Relaxed structures from a DFT study of F on Te's site at the coherent twin boundary on (111) in ZnTe (F-43m)

They can include metastable forms and reference structures, such as a clean host or a free molecule. Learned potentials proposed many of the starting structures, and made any amorphous part.

A guest at one site (FTe119Zn120, charge +1), relaxed in r2SCAN:
240
Lattice="12.9704 -7.4884 0 0 14.9769 0 0 0 35.3345" pbc="T T T"
Zn 10.822 -3.78 0.003
Zn 6.471 3.708 0.003
Te 4.323 -0.033 2.64
Te 8.656 -0.034 2.625
Te 10.803 3.713 2.624
Te 0 7.451 2.623
Te 4.322 7.451 2.623
Te 8.637 7.454 2.625
Te 2.161 11.192 2.618
Te 6.49 11.201 2.624
Te -0.001 14.944 2.641
Te 10.838 -3.799 2.668
Te 2.161 3.703 2.662
Te 6.455 3.69 2.669
Zn 6.494 -1.28 3.492
Zn 10.813 -1.289 3.498
Zn 8.645 2.462 3.497
Zn 12.966 2.46 3.486
Zn 2.161 6.209 3.503
Zn 6.48 6.2 3.498
Zn 10.799 6.209 3.493
Zn 4.327 9.948 3.486
Zn 8.648 9.951 3.497
Zn 2.161 13.687 3.485
Zn 0.031 2.437 3.582
Zn 4.292 2.438 3.582
Te 6.498 -1.271 6.146
Te 12.96 2.442 6.139
Te 10.795 6.217 6.147
Te 4.333 9.93 6.139
Te 2.161 13.609 6.14
Te 10.814 -1.295 6.155
Te 8.653 2.465 6.154
Te 2.161 6.207 6.163
Te 6.479 6.193 6.156
Te 8.641 9.954 6.154
Te 0.073 2.402 6.274
Te 4.25 2.402 6.275
Zn 8.648 -2.527 7.036
Zn 6.488 1.231 7.009
Zn 10.807 1.203 7.034
Zn 0.003 4.939 7.012
Zn 4.32 4.939 7.012
Zn 12.934 4.93 7.007
Zn 8.646 4.961 7.036
Zn 2.161 8.712 7.03
Zn 6.487 8.691 7.034
Zn 10.805 8.72 7.009
Zn 4.359 12.418 7.006
Zn 2.162 1.007 7.238
F 2.162 0.528 9.187
Te 4.341 -2.466 9.658
Te 8.661 -2.485 9.701
Te 6.532 1.218 9.689
Te 10.826 1.279 9.696
Te 8.633 5.003 9.701
Te 12.953 5.023 9.659
Te 0.013 5.053 9.689
Te 4.31 5.053 9.69
Te 10.763 8.706 9.689
Te 2.162 8.757 9.694
Te 6.468 8.767 9.696
Zn 2.162 -1.131 10.309
Zn 8.615 -4.974 10.605
Zn 6.495 -1.277 10.621
Zn 10.793 -1.197 10.605
Zn 8.679 2.514 10.605
Zn 10.798 6.212 10.621
Zn 2.162 6.295 10.65
Zn 6.5 6.291 10.605
Zn 0.016 10.023 10.591
Zn 4.308 10.023 10.591
Zn 12.476 -4.702 10.786
Zn 4.819 2.786 10.786
Te 2.162 -1.136 13.035
Te 8.65 -4.963 13.244
Te 6.493 -1.226 13.246
Te 10.812 -1.209 13.243
Te 8.646 2.525 13.244
Te 6.483 6.279 13.243
Te 10.802 6.263 13.246
Te 0.003 10.038 13.226
Te 4.322 10.038 13.226
Te 0.005 2.53 13.29
Te 4.32 2.53 13.29
Te 2.162 6.308 13.264
Zn 2.162 11.345 14.04
Zn 6.487 -3.719 14.139
Zn 4.309 -0.013 14.103
Zn 8.648 0.033 14.14
Zn 12.958 0.063 14.14
Zn 2.162 3.835 14.143
Zn 10.808 3.769 14.138
Zn 8.647 7.521 14.14
Zn 4.337 7.551 14.14
Zn 0.016 14.963 14.103
Zn 10.786 -3.694 14.162
Zn 6.509 3.795 14.162
Te 0.009 0.024 16.741
Te 4.316 0.024 16.742
Te 2.162 11.293 16.701
Te 6.485 -3.718 16.774
Te 10.808 -3.712 16.787
Te 8.647 0.026 16.774
Te 2.162 3.774 16.773
Te 6.488 3.776 16.787
Te 10.81 3.77 16.774
Te -0.001 7.528 16.773
Te 4.326 7.528 16.772
Te 8.649 7.515 16.775
Zn 4.317 -2.469 17.648
Zn 2.163 8.799 17.629
Zn 0.008 12.508 17.648
Zn 10.817 -6.22 17.651
Zn 8.64 -2.468 17.67
Zn 2.162 1.269 17.651
Zn 6.478 1.269 17.651
Zn 10.805 1.277 17.668
Zn 0.002 5.031 17.663
Zn 4.323 5.031 17.663
Zn 8.655 5.021 17.67
Zn 6.49 8.766 17.668
Te 10.815 -6.224 20.291
Te 4.321 -2.476 20.288
Te 8.647 -2.478 20.306
Te 2.162 1.267 20.289
Te 6.48 1.265 20.291
Te 10.808 1.267 20.304
Te 0.002 5.015 20.3
Te 4.323 5.015 20.3
Te 8.649 5.01 20.306
Te 2.162 8.77 20.276
Te 6.487 8.756 20.304
Te 0.004 12.501 20.288
Zn 8.653 -4.978 21.186
Zn 2.162 -1.23 21.182
Zn 6.481 -1.231 21.184
Zn 10.809 -1.23 21.19
Zn 0.003 2.515 21.183
Zn 4.322 2.515 21.183
Zn 8.643 2.511 21.186
Zn 2.162 6.273 21.177
Zn 6.486 6.259 21.19
Zn 10.814 6.258 21.185
Zn 0.002 10.006 21.182
Zn 4.322 10.006 21.182
Te 8.649 -4.986 23.827
Te 2.162 -1.239 23.824
Te 6.484 -1.24 23.826
Te 10.809 -1.24 23.83
Te 0.001 2.504 23.825
Te 4.322 2.504 23.825
Te 8.645 2.502 23.828
Te 6.485 6.248 23.83
Te 10.81 6.249 23.826
Te 2.162 6.254 23.82
Te 0.001 9.994 23.824
Te 4.323 9.994 23.824
Zn 6.486 -3.738 24.715
Zn 10.81 -3.738 24.718
Zn 0.001 0.007 24.718
Zn 4.323 0.007 24.718
Zn 8.646 0.005 24.719
Zn 2.162 3.755 24.712
Zn 6.484 3.75 24.718
Zn 10.808 3.751 24.715
Zn 0.001 7.497 24.717
Zn 4.323 7.497 24.717
Zn 8.648 7.494 24.719
Zn 2.162 11.241 24.716
Te 10.81 -3.749 27.373
Te 4.325 -0.004 27.373
Te 8.648 -0.005 27.374
Te 2.162 3.741 27.369
Te 6.484 3.74 27.373
Te 10.808 3.741 27.371
Te 0.001 7.485 27.372
Te 4.323 7.485 27.372
Te 8.646 7.484 27.374
Te 2.162 11.231 27.37
Te 6.486 11.229 27.371
Te -0.001 14.972 27.373
Zn 6.487 -1.254 28.261
Zn 10.81 -1.254 28.259
Zn 0.001 2.491 28.258
Zn 4.322 2.491 28.258
Zn 8.647 2.492 28.258
Zn 2.162 6.235 28.259
Zn 6.484 6.235 28.259
Zn 10.807 6.235 28.261
Zn 0 9.981 28.255
Zn 4.324 9.982 28.256
Zn 8.648 9.98 28.258
Zn 2.162 13.725 28.258
Te 6.49 -1.265 30.91
Te 10.812 -1.265 30.907
Te 0 2.479 30.906
Te 4.323 2.479 30.906
Te 8.646 2.48 30.906
Te 2.161 6.222 30.907
Te 6.481 6.224 30.907
Te 10.803 6.223 30.91
Te 0 9.972 30.902
Te 4.323 9.972 30.903
Te 8.647 9.969 30.905
Te 2.161 13.715 30.906
Zn 8.653 -2.515 31.79
Zn 2.161 1.232 31.786
Zn 6.485 1.232 31.785
Zn 10.81 1.232 31.779
Zn 0.001 4.972 31.789
Zn 4.322 4.972 31.789
Zn 8.64 4.973 31.791
Zn 12.969 4.978 31.783
Zn 2.161 8.72 31.776
Zn 6.483 8.721 31.779
Zn 10.808 8.72 31.785
Zn 4.324 12.467 31.783
Te 8.661 -2.528 34.446
Te 2.161 1.223 34.44
Te 6.486 1.221 34.439
Te 10.811 1.224 34.431
Te 0.003 4.96 34.444
Te 4.319 4.96 34.444
Te 8.632 4.96 34.446
Te 12.968 4.971 34.436
Te 2.161 8.71 34.428
Te 6.482 8.712 34.43
Te 10.807 8.709 34.439
Te 4.325 12.459 34.436
Zn 4.324 -0.022 35.315
Zn 8.652 -0.028 35.305
Zn 2.161 3.711 35.331
Zn 10.805 3.72 35.304
Zn 0.001 7.46 35.303
Zn 4.321 7.461 35.303
Zn 8.641 7.46 35.305
Zn 2.161 11.206 35.299
Zn 6.488 11.208 35.304
Zn -0.001 14.954 35.316

A guest at one site (FTe119Zn120, charge +1), relaxed in r2SCAN:
240
Lattice="12.9704 -7.4884 0 0 14.9769 0 0 0 35.3345" pbc="T T T"
Te 10.802 -3.74 2.624
Te 4.331 -0.004 2.619
Te 8.654 0.001 2.617
Te 2.166 3.744 2.63
Te 6.5 3.748 2.616
Te 10.814 3.741 2.627
Te 0.005 7.493 2.633
Te 4.329 7.486 2.626
Te 8.645 7.482 2.633
Te 2.166 11.218 2.616
Te 6.488 11.226 2.617
Te 0.003 14.974 2.63
Zn 12.961 -4.986 3.473
Zn 6.498 -1.255 3.479
Zn 10.813 -1.242 3.499
Zn 4.345 2.5 3.466
Zn 8.653 2.492 3.5
Zn 2.168 6.244 3.498
Zn 6.482 6.236 3.515
Zn 10.809 6.234 3.498
Zn 0.002 9.99 3.515
Zn 4.331 9.982 3.5
Zn 8.644 9.978 3.499
Zn 2.17 13.709 3.466
Te 6.512 -1.264 6.133
Te 4.384 2.515 6.145
Te 2.176 13.667 6.145
Te 12.937 -4.973 6.16
Te 10.806 -1.237 6.155
Te 8.652 2.492 6.155
Te 6.472 6.226 6.174
Te 10.801 6.226 6.158
Te 2.17 6.254 6.158
Te 0.006 10.003 6.174
Te 4.329 9.982 6.155
Te 8.636 9.98 6.155
Zn 2.183 1.236 6.458
Zn 4.382 -2.508 7.048
Zn 6.525 1.203 7.048
Zn 0.005 5.032 7.017
Zn 10.776 8.712 7.018
Zn 8.662 -2.505 7.053
Zn 10.816 1.261 7.056
Zn 4.304 5.01 7.092
Zn 8.635 4.981 7.056
Zn 12.945 5.001 7.091
Zn 6.478 8.724 7.056
Zn 2.166 8.752 7.056
Te 4.367 -2.483 9.696
Te 8.684 -2.518 9.708
Te 6.496 1.203 9.696
Te 10.834 1.31 9.712
Te 4.261 4.803 9.735
Te 0.013 5.049 9.686
Te 8.653 4.992 9.71
Te 2.165 8.731 9.711
Te 6.444 8.683 9.712
Te 10.766 8.696 9.686
Te 0.133 12.629 9.735
F 2.825 0.864 10.226
Zn 6.537 -1.279 10.607
Zn 10.805 -1.185 10.603
Zn 2.369 -1.045 10.64
Zn 4.25 2.214 10.64
Zn 8.636 2.502 10.605
Zn 2.216 6.234 10.623
Zn 6.429 6.153 10.595
Zn 10.841 6.195 10.623
Zn 4.313 9.99 10.605
Zn 8.591 9.955 10.603
Zn 0.047 10.076 10.595
Zn 12.473 -4.705 10.79
Te 6.485 -1.248 13.248
Te 10.807 -1.239 13.241
Te 8.638 2.493 13.242
Te 6.466 6.229 13.234
Te 0 10.006 13.234
Te 4.322 9.993 13.242
Te 8.638 9.98 13.241
Te 2.176 -1.213 13.256
Te 0.002 2.495 13.289
Te 4.3 2.466 13.256
Te 10.794 6.235 13.25
Te 2.159 6.255 13.25
Zn 6.481 -3.739 14.14
Zn 8.64 0.001 14.14
Zn 12.963 0.02 14.129
Zn 6.474 3.736 14.121
Zn 10.8 3.737 14.138
Zn 2.182 3.775 14.144
Zn 4.325 7.499 14.138
Zn 8.625 7.484 14.129
Zn 12.953 7.455 14.144
Zn 2.163 11.246 14.121
Zn 10.78 -3.728 14.153
Zn 4.335 -0.007 14.188
Te 12.966 -7.484 16.776
Te 10.799 -3.739 16.782
Te 4.329 -0.003 16.809
Te 8.645 0.003 16.777
Te 12.968 0.008 16.767
Te 2.155 3.746 16.776
Te 6.474 3.741 16.763
Te 10.803 3.745 16.774
Te 4.32 7.493 16.774
Te 8.638 7.486 16.767
Te 2.159 11.243 16.763
Te 6.482 11.232 16.777
Zn 8.635 -2.49 17.669
Zn 12.965 -2.486 17.659
Zn 2.16 1.249 17.667
Zn 6.491 1.254 17.674
Zn 10.806 1.25 17.665
Zn 4.321 4.996 17.661
Zn 8.637 4.99 17.655
Zn 12.965 4.992 17.661
Zn 2.159 8.746 17.655
Zn 6.482 8.737 17.665
Zn 10.797 8.736 17.659
Zn 4.32 12.472 17.674
Te 8.643 -2.494 20.307
Te 12.967 -2.493 20.299
Te 10.807 1.25 20.304
Te 2.157 1.25 20.305
Te 6.485 1.252 20.311
Te 4.32 4.994 20.3
Te 8.642 4.992 20.297
Te 12.967 4.994 20.3
Te 2.159 8.74 20.297
Te 6.482 8.736 20.304
Te 10.804 8.738 20.299
Te 4.32 12.478 20.311
Zn 12.965 -4.989 21.185
Zn 2.158 -1.247 21.188
Zn 6.482 -1.246 21.191
Zn 10.806 -1.246 21.188
Zn 4.32 2.499 21.188
Zn 8.647 2.499 21.19
Zn 12.969 2.498 21.186
Zn 2.159 6.244 21.183
Zn 6.483 6.24 21.186
Zn 10.803 6.241 21.183
Zn 4.32 9.982 21.19
Zn 8.643 9.985 21.188
Te 8.645 -4.992 23.83
Te 12.967 -4.991 23.827
Te 2.159 -1.247 23.83
Te 6.484 -1.247 23.832
Te 10.808 -1.247 23.83
Te 4.321 2.498 23.83
Te 8.647 2.498 23.832
Te 2.16 6.241 23.826
Te 6.484 6.24 23.828
Te 10.807 6.241 23.826
Te -0.001 9.986 23.828
Te 4.322 9.984 23.832
Zn 12.968 -7.487 24.714
Zn 6.484 -3.744 24.716
Zn 10.807 -3.743 24.716
Zn 4.321 0.001 24.716
Zn 8.646 0.001 24.717
Zn 2.159 3.746 24.714
Zn 6.484 3.744 24.716
Zn 10.809 3.746 24.716
Zn -0.001 7.49 24.715
Zn 4.322 7.487 24.716
Zn 8.645 7.488 24.715
Zn 2.161 11.233 24.716
Te 6.486 -3.745 27.372
Te 10.809 -3.744 27.372
Te 0 0.001 27.371
Te 4.323 0 27.372
Te 8.648 0 27.372
Te 2.161 3.744 27.371
Te 6.485 3.743 27.372
Te 10.81 3.745 27.372
Te 0.001 7.489 27.371
Te 4.323 7.487 27.372
Te 8.647 7.488 27.371
Te 2.162 11.233 27.372
Zn 8.648 -4.993 28.254
Zn 2.161 -1.247 28.253
Zn 6.486 -1.248 28.252
Zn 10.81 -1.248 28.254
Zn 0 2.496 28.255
Zn 4.323 2.497 28.253
Zn 8.648 2.497 28.254
Zn 2.162 6.24 28.253
Zn 6.485 6.239 28.254
Zn 10.809 6.241 28.253
Zn 0.001 9.985 28.254
Zn 4.324 9.984 28.253
Te 8.649 -4.994 30.902
Te 2.163 -1.248 30.902
Te 6.487 -1.249 30.9
Te 10.811 -1.249 30.902
Te 0 2.496 30.904
Te 4.324 2.495 30.901
Te 8.65 2.495 30.902
Te 2.163 6.239 30.902
Te 6.487 6.238 30.902
Te 10.811 6.241 30.901
Te 0.003 9.985 30.902
Te 4.325 9.983 30.901
Zn 10.81 -6.241 31.779
Zn 4.325 -2.497 31.773
Zn 8.649 -2.497 31.774
Zn 2.163 1.248 31.776
Zn 6.487 1.247 31.773
Zn 10.812 1.248 31.776
Zn 0.002 4.992 31.779
Zn 4.325 4.991 31.776
Zn 8.65 4.992 31.775
Zn 2.164 8.735 31.775
Zn 6.487 8.734 31.775
Zn 0.002 12.481 31.776
Te 4.327 -2.498 34.427
Te 8.649 -2.497 34.427
Te 2.163 1.247 34.431
Te 6.489 1.247 34.426
Te 10.814 1.248 34.429
Te 0.003 4.993 34.434
Te 4.326 4.991 34.43
Te 8.653 4.992 34.429
Te 2.165 8.732 34.429
Te 6.489 8.732 34.429
Te 10.809 8.734 34.435
Te 0.003 12.48 34.43
Zn 10.81 -3.745 35.3
Zn 0.003 -0.001 35.302
Zn 4.327 -0.002 35.295
Zn 8.652 0 35.296
Zn 2.164 3.743 35.302
Zn 6.491 3.744 35.294
Zn 10.813 3.742 35.304
Zn 0.004 7.49 35.309
Zn 4.328 7.487 35.304
Zn 8.648 7.485 35.309
Zn 2.165 11.229 35.294
Zn 6.489 11.229 35.297

A guest at one site (FTe119Zn120, charge +1), relaxed in r2SCAN:
240
Lattice="12.9704 -7.4884 0 0 14.9769 0 0 0 35.3345" pbc="T T T"
Te 6.488 -3.72 2.641
Te 10.808 -3.741 2.626
Te 4.324 -0.048 2.611
Te 8.663 -0.006 2.624
Te 10.821 3.743 2.627
Te 2.12 3.77 2.611
Te 6.538 3.775 2.618
Te 0.022 7.48 2.641
Te 4.326 7.506 2.624
Te 8.651 7.501 2.628
Te 12.949 7.476 2.597
Te 2.164 11.231 2.626
Zn 4.33 2.501 2.918
Zn 8.643 -4.982 3.52
Zn 12.946 -5.031 3.476
Zn 10.827 -1.247 3.519
Zn 8.684 2.471 3.512
Zn 10.794 6.233 3.516
Zn 6.482 6.286 3.512
Zn 0.007 9.977 3.52
Zn 4.334 10.001 3.519
Zn 2.115 13.728 3.476
Zn 6.522 -1.236 3.554
Zn 2.19 6.267 3.554
Te 12.934 -4.959 6.135
Te 2.173 13.681 6.135
Te 8.607 -4.938 6.166
Te 10.817 -1.25 6.163
Te 6.423 -1.059 6.189
Te 8.657 2.537 6.15
Te 2.294 6.093 6.189
Te 6.525 6.229 6.15
Te 10.848 6.264 6.159
Te 0.027 9.923 6.166
Te 4.325 9.993 6.163
F 4.99 2.881 6.698
Zn 8.701 5.024 7.048
Zn 10.756 -6.209 7.056
Zn 4.371 -2.487 7.077
Zn 8.592 -2.407 7.051
Zn 10.799 1.24 7.059
Zn 6.415 1.528 7.102
Zn 4.53 4.792 7.102
Zn 0.031 5.03 7.077
Zn 2.211 8.645 7.051
Zn 6.473 8.733 7.059
Zn 0 12.42 7.056
Zn 1.671 0.965 7.26
Te 8.632 -2.488 9.701
Te 12.962 -2.496 9.717
Te 10.797 1.248 9.707
Te 6.47 1.264 9.722
Te 4.329 4.972 9.722
Te 8.653 4.996 9.699
Te 12.967 4.98 9.705
Te 2.161 8.72 9.701
Te 6.479 8.727 9.707
Te 10.796 8.74 9.705
Te 4.319 12.474 9.717
Te 2.156 1.245 9.769
Zn 12.938 -4.983 10.627
Zn 6.477 -1.251 10.604
Zn 10.793 -1.244 10.604
Zn 4.359 2.517 10.65
Zn 8.646 2.508 10.607
Zn 12.967 2.481 10.598
Zn 2.155 6.235 10.604
Zn 6.495 6.234 10.607
Zn 10.808 6.24 10.602
Zn 4.319 9.969 10.604
Zn 8.631 9.99 10.598
Zn 2.153 13.697 10.627
Te 10.802 -1.251 13.24
Te 6.48 -1.245 13.239
Te 8.641 2.496 13.242
Te 12.965 2.489 13.235
Te 2.162 6.235 13.239
Te 6.482 6.235 13.242
Te 10.805 6.238 13.238
Te 4.318 9.98 13.24
Te 8.638 9.984 13.235
Te 12.957 -4.994 13.256
Te 4.306 2.486 13.269
Te 2.153 13.718 13.256
Zn 10.792 -3.743 14.134
Zn 4.318 -0.015 14.141
Zn 8.643 0 14.13
Zn 12.966 -0.006 14.125
Zn 2.146 3.747 14.141
Zn 6.481 3.742 14.134
Zn 10.806 3.742 14.126
Zn 4.322 7.485 14.13
Zn 8.643 7.487 14.126
Zn 12.961 7.483 14.136
Zn 2.154 11.218 14.134
Zn 6.478 11.232 14.125
Te 10.801 -3.746 16.772
Te 4.319 -0.005 16.778
Te 8.643 -0.002 16.769
Te 12.966 -0.004 16.766
Te 2.155 3.743 16.778
Te 6.48 3.741 16.772
Te 10.805 3.742 16.766
Te 4.32 7.485 16.769
Te 8.643 7.487 16.766
Te 12.965 7.485 16.774
Te 2.157 11.227 16.772
Te 6.48 11.231 16.766
Zn 8.64 -2.497 17.655
Zn 12.962 -2.497 17.657
Zn 2.156 1.245 17.658
Zn 6.482 1.245 17.657
Zn 10.806 1.246 17.652
Zn 4.319 4.991 17.657
Zn 8.644 4.991 17.652
Zn 12.966 4.988 17.656
Zn 2.157 8.731 17.655
Zn 6.482 8.735 17.652
Zn 10.803 8.735 17.656
Zn 4.319 12.474 17.657
Te 8.643 -2.497 20.298
Te 12.966 -2.497 20.299
Te 2.159 1.246 20.3
Te 6.483 1.246 20.299
Te 10.806 1.247 20.295
Te 4.321 4.991 20.299
Te 8.645 4.991 20.295
Te 12.968 4.99 20.298
Te 2.159 8.733 20.298
Te 6.483 8.735 20.295
Te 10.805 8.735 20.298
Te 4.321 12.477 20.299
Zn 12.967 -4.994 21.179
Zn 6.482 -1.25 21.179
Zn 10.804 -1.249 21.179
Zn 4.321 2.495 21.18
Zn 8.645 2.495 21.177
Zn 12.968 2.494 21.178
Zn 2.159 6.238 21.179
Zn 6.483 6.239 21.177
Zn 10.806 6.238 21.178
Zn 4.321 9.981 21.179
Zn 8.644 9.983 21.178
Zn 2.159 13.726 21.179
Te 6.484 -1.249 23.825
Te 10.807 -1.249 23.824
Te -0.001 2.496 23.825
Te 4.323 2.496 23.825
Te 8.646 2.496 23.823
Te 2.161 6.239 23.825
Te 6.485 6.239 23.823
Te 10.807 6.239 23.824
Te -0.001 9.983 23.824
Te 4.322 9.983 23.824
Te 8.645 9.984 23.824
Te 2.161 13.727 23.825
Zn 10.807 -3.745 24.707
Zn 4.322 -0.001 24.708
Zn 8.645 0 24.707
Zn 2.161 3.743 24.708
Zn 6.485 3.744 24.708
Zn 10.808 3.743 24.707
Zn -0.001 7.487 24.707
Zn 4.323 7.487 24.707
Zn 8.646 7.488 24.707
Zn 2.161 11.231 24.707
Zn 6.484 11.232 24.707
Zn -0.001 14.976 24.706
Te 6.485 -3.743 27.367
Te 10.809 -3.744 27.367
Te 0.001 0 27.365
Te 4.325 0.001 27.367
Te 8.647 0.001 27.367
Te 2.163 3.744 27.367
Te 6.488 3.745 27.369
Te 10.81 3.744 27.367
Te 0.001 7.488 27.367
Te 4.325 7.488 27.367
Te 8.647 7.489 27.367
Te 2.162 11.232 27.367
Zn 8.647 -4.992 28.245
Zn 2.163 -1.248 28.244
Zn 6.486 -1.247 28.246
Zn 10.809 -1.247 28.245
Zn 0.001 2.497 28.244
Zn 4.326 2.497 28.245
Zn 8.649 2.496 28.248
Zn 2.163 6.241 28.246
Zn 6.487 6.242 28.248
Zn 10.81 6.241 28.243
Zn 0.001 9.984 28.245
Zn 4.324 9.984 28.245
Te 8.647 -4.99 30.897
Te 2.164 -1.248 30.895
Te 6.488 -1.247 30.898
Te 10.808 -1.245 30.897
Te 0.001 2.498 30.895
Te 4.328 2.499 30.897
Te 8.652 2.497 30.901
Te 2.164 6.242 30.898
Te 6.488 6.245 30.901
Te 10.813 6.243 30.894
Te 0.002 9.983 30.897
Te 4.325 9.983 30.897
Zn 10.809 -6.238 31.765
Zn 4.326 -2.498 31.762
Zn 8.649 -2.496 31.771
Zn 2.165 1.25 31.76
Zn 6.489 1.25 31.768
Zn 10.814 1.248 31.777
Zn 0 4.995 31.762
Zn 4.327 4.995 31.768
Zn 8.652 4.995 31.765
Zn 2.163 8.738 31.771
Zn 6.488 8.741 31.777
Zn 0.002 12.479 31.765
Te 10.808 -6.235 34.421
Te 8.649 -2.494 34.428
Te 12.963 -2.489 34.419
Te 10.819 1.247 34.436
Te 2.164 1.25 34.42
Te 6.492 1.25 34.428
Te 4.328 4.998 34.428
Te 8.663 5.002 34.423
Te 2.165 8.738 34.428
Te 6.489 8.746 34.436
Te 0.004 12.478 34.421
Te 4.326 12.471 34.419
Zn 6.491 -3.734 35.317
Zn 10.809 -3.744 35.303
Zn 4.327 -0.014 35.265
Zn 8.656 -0.001 35.301
Zn 10.817 3.743 35.305
Zn 2.151 3.755 35.265
Zn 6.505 3.756 35.273
Zn 0.012 7.489 35.317
Zn 4.327 7.497 35.301
Zn 8.649 7.497 35.306
Zn 12.968 7.487 35.273
Zn 2.162 11.233 35.303
